Relaxed structures from a DFT study of these cases:
- a layer of atomic H on the Al/Sc-terminated Al3Sc(111) surface; 10.3 H atoms/nm²
- subsurface interstitial H under the Al/Sc-terminated Al3Sc(111) surface
- inward diffusion of H at the Al/Sc-terminated Al3Sc(111) surface
- outward diffusion of H at the Al/Sc-terminated Al3Sc(111) surface
- the transition state for diffusion of H into the Al/Sc-terminated Al3Sc(111) surface

They can include metastable forms, forms that only their symmetry keeps from distorting, and reference structures, such as a clean host or a free molecule. Many lattices were held, and may come from another functional. Learned potentials proposed many of the starting structures, and made any amorphous part.

A slab (54 Al, 9 H and 18 Sc atoms), relaxed in rev-vdW-DF2 with the first 24 atoms held:
81
Lattice="10.0212 0 0 -5.0106 8.6786 0 0 0 25.3" pbc="T T F"
Sc 3.34 0 5.5
Al 8.351 0 5.5
Al 0.835 1.446 5.5
Al 5.846 1.446 5.5
Sc -1.67 2.893 5.5
Al 3.34 2.893 5.5
Al 0.835 4.339 5.5
Al 5.846 4.339 5.5
Al -1.67 5.786 5.5
Sc 3.34 5.786 5.5
Al -4.176 7.232 5.5
Al 0.835 7.232 5.5
Al 1.67 0 7.862
Sc 6.681 0 7.862
Al -0.835 1.446 7.862
Al 4.176 1.446 7.862
Sc 1.67 2.893 7.862
Al 6.681 2.893 7.862
Al -0.835 4.339 7.862
Al 4.175 4.339 7.862
Sc -3.34 5.786 7.862
Al 1.67 5.786 7.862
Al -0.835 7.232 7.862
Al 4.175 7.232 7.862
Al 5.022 0.009 10.24
Al 7.522 1.449 10.238
Al 2.509 1.459 10.238
Al 0.012 2.898 10.24
Al 7.517 4.328 10.212
Al 2.51 4.353 10.241
Sc 0.004 5.795 10.245
Al 5.02 5.792 10.24
Al 2.508 7.237 10.246
Al -2.502 7.261 10.214
Sc 0.005 0.007 10.251
Sc 5.014 2.899 10.251
Al -1.722 5.788 12.47
Sc 3.356 0.03 12.634
Al 8.356 0.007 12.608
Al 5.864 1.45 12.605
Al 0.848 1.462 12.604
Sc -1.657 2.886 12.627
Al 3.343 2.911 12.606
Al 5.859 4.341 12.606
Al 0.834 4.361 12.615
Al 0.836 7.24 12.618
Al -4.161 7.253 12.601
Sc 3.351 5.795 12.654
H -1.473 5.85 14.294
Sc -3.278 5.799 14.939
Al 1.683 0.018 14.996
Sc 6.697 0.018 14.989
Al -0.795 1.427 14.979
Al 4.221 1.511 14.979
Sc 1.698 2.908 14.977
Al 6.685 2.909 14.987
Al 4.211 4.363 15.031
Al 1.63 5.805 14.982
Al 4.21 7.262 14.987
Al -0.789 4.274 15.06
Al -0.808 7.355 15.136
Sc 0.017 0.045 17.371
Al 5.008 0.028 17.434
Al 2.57 1.401 17.379
Al 7.577 1.507 17.374
Al 0.021 2.89 17.386
Sc 5.052 2.903 17.387
Al -2.453 4.323 17.352
Al 2.568 4.387 17.368
Sc 0.052 5.794 17.419
Al 5.081 5.847 17.42
Al -2.512 7.247 17.445
Al 2.588 7.19 17.401
H 6.006 1.371 18.433
H 0.98 1.571 18.408
H 3.242 3.023 18.412
H 0.875 4.183 18.435
H 5.952 4.468 18.398
H -1.76 5.714 18.425
H 0.929 7.401 18.431
H 3.225 8.661 18.4

A slab (54 Al, 9 H and 18 Sc atoms), relaxed in rev-vdW-DF2 with the first 24 atoms held:
81
Lattice="10.0212 0 0 -5.0106 8.6786 0 0 0 25.3" pbc="T T F"
Sc 3.34 0 5.5
Al 8.351 0 5.5
Al 0.835 1.446 5.5
Al 5.846 1.446 5.5
Sc -1.67 2.893 5.5
Al 3.34 2.893 5.5
Al 0.835 4.339 5.5
Al 5.846 4.339 5.5
Al -1.67 5.786 5.5
Sc 3.34 5.786 5.5
Al -4.176 7.232 5.5
Al 0.835 7.232 5.5
Al 1.67 0 7.862
Sc 6.681 0 7.862
Al -0.835 1.446 7.862
Al 4.176 1.446 7.862
Sc 1.67 2.893 7.862
Al 6.681 2.893 7.862
Al -0.835 4.339 7.862
Al 4.175 4.339 7.862
Sc -3.34 5.786 7.862
Al 1.67 5.786 7.862
Al -0.835 7.232 7.862
Al 4.175 7.232 7.862
Sc 0.004 0.005 10.243
Al 5.016 0.007 10.236
Al 2.512 1.447 10.233
Al 7.519 1.454 10.235
Al -0.002 2.898 10.231
Sc 5.014 2.9 10.241
Al -2.501 4.346 10.236
Al 2.511 4.351 10.233
Sc 0.004 5.793 10.242
Al 5.017 5.792 10.238
Al -2.5 7.239 10.236
Al 2.507 7.24 10.239
Sc 3.351 0.013 12.633
Al 8.354 0.004 12.593
Al 0.84 1.45 12.591
Al 5.857 1.458 12.592
Sc -1.662 2.903 12.628
Al 3.348 2.905 12.585
Al 5.854 4.348 12.595
Al 0.839 4.353 12.588
Al -1.669 5.801 12.594
Sc 3.344 5.795 12.636
Al -4.172 7.236 12.597
Al 0.838 7.246 12.594
Sc 1.683 2.91 14.929
Al 1.666 0.012 14.993
Sc 6.687 0.009 14.957
Al -0.819 1.446 14.977
Al 4.194 1.48 14.983
Al 6.673 2.908 14.974
Al -0.82 4.369 14.981
Al 4.193 4.357 15.02
Sc -3.332 5.793 14.959
Al 1.65 5.795 14.986
Al -0.847 7.241 15.01
Al 4.191 7.254 14.974
H 1.688 2.909 16.801
Al 7.513 1.478 17.345
Al -0.114 2.905 17.34
Al -0.02 8.667 17.346
Sc 10.002 0.031 17.356
Al 2.574 1.318 17.38
Sc 5.037 2.9 17.371
Al 7.526 4.312 17.353
Al 2.594 4.469 17.364
Sc -0.002 5.802 17.367
Al 5.043 5.846 17.428
Al -2.537 7.237 17.438
Al 2.54 7.225 17.365
H 0.912 1.599 18.303
H 3.194 2.903 18.31
H 0.89 4.201 18.311
H 8.201 0.044 18.388
H 5.915 1.32 18.4
H 5.936 4.451 18.409
H -1.786 5.715 18.414
H 0.926 7.366 18.391

A slab (54 Al, 9 H and 18 Sc atoms), relaxed in rev-vdW-DF2 with the first 24 atoms held:
81
Lattice="10.0212 0 0 -5.0106 8.6786 0 0 0 25.3" pbc="T T F"
Sc 3.34 0 5.5
Al 8.351 0 5.5
Al 0.835 1.446 5.5
Al 5.846 1.446 5.5
Sc -1.67 2.893 5.5
Al 3.34 2.893 5.5
Al 0.835 4.339 5.5
Al 5.846 4.339 5.5
Al -1.67 5.786 5.5
Sc 3.34 5.786 5.5
Al -4.176 7.232 5.5
Al 0.835 7.232 5.5
Al 1.67 0 7.862
Sc 6.681 0 7.862
Al -0.835 1.446 7.862
Al 4.176 1.446 7.862
Sc 1.67 2.893 7.862
Al 6.681 2.893 7.862
Al -0.835 4.339 7.862
Al 4.175 4.339 7.862
Sc -3.34 5.786 7.862
Al 1.67 5.786 7.862
Al -0.835 7.232 7.862
Al 4.175 7.232 7.862
Sc 0.006 0.008 10.239
Al 5.01 0.005 10.233
Al 2.509 1.451 10.242
Al 7.519 1.455 10.231
Al 0.004 2.898 10.239
Al -2.502 4.349 10.238
Al 2.507 4.348 10.233
Sc 0 5.787 10.241
Al 5.019 5.793 10.236
Al -2.5 7.239 10.243
Al 2.508 7.236 10.227
Sc 5.011 2.903 10.253
Sc 3.357 0.014 12.646
Al 8.375 0.01 12.573
Al 0.847 1.457 12.607
Al 5.852 1.466 12.587
Sc -1.667 2.902 12.631
Al 3.341 2.908 12.617
Al 0.841 4.345 12.605
Al 5.851 4.356 12.618
Al -1.676 5.796 12.607
Sc 3.346 5.8 12.614
Al -4.161 7.239 12.605
Al 0.838 7.234 12.573
Al 4.196 7.261 14.945
Sc 1.699 8.665 14.863
Al 1.652 0.011 14.976
Al -0.814 1.456 14.964
Al 4.204 1.482 15.016
Sc 1.69 2.901 15.011
Al 6.666 2.904 15.01
Al -0.809 4.378 14.954
Al 4.192 4.368 14.988
Sc -3.329 5.788 15.016
Al 1.66 5.799 14.952
Al -0.836 7.228 14.994
Al 5.06 0.002 17.211
Al 7.502 1.431 17.202
Sc -0.014 0.079 17.347
Al 2.446 4.416 17.293
Al 2.538 7.239 17.26
Al 2.538 1.408 17.416
Al -0.082 2.936 17.383
Sc 4.988 2.959 17.444
Al -2.458 4.308 17.42
Sc -0.004 5.814 17.366
Al 5.035 5.945 17.397
Al -2.507 7.33 17.474
H 8.185 0.105 18.311
H 5.937 1.31 18.268
H 4.036 4.57 18.258
H 0.914 7.411 18.318
H 0.695 1.681 18.427
H 0.994 4.346 18.43
H -1.747 5.993 18.45
H 3.476 2.165 18.641
H 6.419 3.906 18.637

A slab (54 Al, 9 H and 18 Sc atoms), relaxed in rev-vdW-DF2 with the first 24 atoms held:
81
Lattice="10.0212 0 0 -5.0106 8.6786 0 0 0 25.3" pbc="T T F"
Sc 3.34 0 5.5
Al 8.351 0 5.5
Al 0.835 1.446 5.5
Al 5.846 1.446 5.5
Sc -1.67 2.893 5.5
Al 3.34 2.893 5.5
Al 0.835 4.339 5.5
Al 5.846 4.339 5.5
Al -1.67 5.786 5.5
Sc 3.34 5.786 5.5
Al -4.176 7.232 5.5
Al 0.835 7.232 5.5
Al 1.67 0 7.862
Sc 6.681 0 7.862
Al -0.835 1.446 7.862
Al 4.176 1.446 7.862
Sc 1.67 2.893 7.862
Al 6.681 2.893 7.862
Al -0.835 4.339 7.862
Al 4.175 4.339 7.862
Sc -3.34 5.786 7.862
Al 1.67 5.786 7.862
Al -0.835 7.232 7.862
Al 4.175 7.232 7.862
Sc 0.004 0.007 10.249
Al 5.009 0.01 10.235
Al 2.509 1.453 10.239
Al 7.519 1.452 10.24
Al 0.003 2.9 10.237
Sc 5.014 2.903 10.246
Al -2.495 4.344 10.236
Al 2.509 4.349 10.232
Sc 0.004 5.794 10.248
Al 5.019 5.795 10.23
Al -2.502 7.238 10.242
Al 2.509 7.242 10.229
Sc 3.344 0.021 12.639
Al 8.356 0.008 12.599
Al 0.848 1.46 12.605
Al 5.852 1.464 12.604
Sc -1.651 2.899 12.634
Al 3.347 2.911 12.603
Al 0.851 4.351 12.603
Al 5.872 4.355 12.586
Al -1.661 5.799 12.611
Sc 3.354 5.811 12.601
Al -4.168 7.24 12.606
Al 0.836 7.263 12.578
Al 1.56 5.846 14.93
Al -0.823 1.428 14.986
Al 4.192 1.462 14.998
Sc 1.699 2.921 14.992
Al 6.685 2.879 14.989
Al 4.289 4.294 14.953
Al -0.828 4.357 14.992
Sc -3.337 5.781 14.966
Al -0.869 7.239 15.023
Al 4.175 7.223 14.973
Al -3.363 8.673 14.999
Sc 1.672 8.672 14.954
H 2.6 4.487 15.615
Al -0.029 2.885 17.346
Al -0.037 8.636 17.348
Sc 9.984 0.008 17.355
Al 2.517 1.367 17.39
Al 7.517 1.453 17.352
Sc 5.012 2.845 17.394
Al 7.526 4.273 17.374
Sc -0.027 5.76 17.39
Al 4.989 5.794 17.429
Al 2.532 7.158 17.354
Al 2.522 4.335 17.503
Al -2.562 7.244 17.451
H 8.193 0.075 18.39
H 5.896 1.275 18.399
H 0.858 1.578 18.371
H 5.969 4.389 18.406
H -1.807 5.662 18.423
H 0.893 7.348 18.386
H 3.235 2.66 18.487
H 0.786 4.163 18.469

A slab (54 Al, 9 H and 18 Sc atoms), relaxed in rev-vdW-DF2 with the first 24 atoms held:
81
Lattice="10.0212 0 0 -5.0106 8.6786 0 0 0 25.3" pbc="T T F"
Sc 3.34 0 5.5
Al 8.351 0 5.5
Al 0.835 1.446 5.5
Al 5.846 1.446 5.5
Sc -1.67 2.893 5.5
Al 3.34 2.893 5.5
Al 0.835 4.339 5.5
Al 5.846 4.339 5.5
Al -1.67 5.786 5.5
Sc 3.34 5.786 5.5
Al -4.176 7.232 5.5
Al 0.835 7.232 5.5
Al 1.67 0 7.862
Sc 6.681 0 7.862
Al -0.835 1.446 7.862
Al 4.176 1.446 7.862
Sc 1.67 2.893 7.862
Al 6.681 2.893 7.862
Al -0.835 4.339 7.862
Al 4.175 4.339 7.862
Sc -3.34 5.786 7.862
Al 1.67 5.786 7.862
Al -0.835 7.232 7.862
Al 4.175 7.232 7.862
Sc 0.005 0.009 10.244
Al 5.011 0.009 10.232
Al 2.507 1.457 10.246
Al 7.52 1.452 10.233
Al 0.009 2.897 10.236
Sc 5.015 2.898 10.246
Al -2.502 4.346 10.233
Al 2.508 4.347 10.237
Sc 0.001 5.792 10.241
Al 5.017 5.79 10.233
Al -2.5 7.247 10.236
Al 2.509 7.237 10.233
Sc 3.355 0.015 12.644
Al 8.368 0.007 12.592
Al 0.849 1.468 12.617
Al 5.855 1.455 12.593
Sc -1.67 2.895 12.614
Al 3.333 2.904 12.61
Al 0.845 4.341 12.603
Al 5.852 4.347 12.597
Al -1.665 5.795 12.59
Sc 3.357 5.794 12.622
Al -4.164 7.25 12.598
Al 0.843 7.256 12.567
Sc 6.7 0 14.937
Al -0.854 4.357 14.935
Sc -3.327 5.789 14.939
Al 1.65 5.861 14.857
Al 1.666 0.023 14.981
Al -0.803 1.45 14.964
Al 4.202 1.492 14.987
Al 6.694 2.898 15.001
Al 4.227 4.358 15.005
Al -0.836 7.235 15.029
Al 4.201 7.244 14.989
Sc 1.687 2.955 15.054
H 1.513 4.595 16.25
Sc 0.02 0.052 17.344
Al 7.539 1.439 17.309
Al -2.453 4.32 17.339
Sc 0.101 5.731 17.348
Al 2.578 7.23 17.33
Al 0.015 8.668 17.324
Al 2.58 1.336 17.42
Al -0.106 2.858 17.448
Sc 5.034 2.9 17.381
Al 5.055 5.846 17.372
Al -2.525 7.225 17.394
Al 2.679 4.451 17.688
H 6.026 1.368 18.374
H 0.911 1.58 18.417
H -1.719 5.885 18.376
H 0.663 7.426 18.43
H 3.233 8.581 18.391
H 3.244 2.791 18.477
H 0.991 4.192 18.476
H 6.219 4.193 18.471
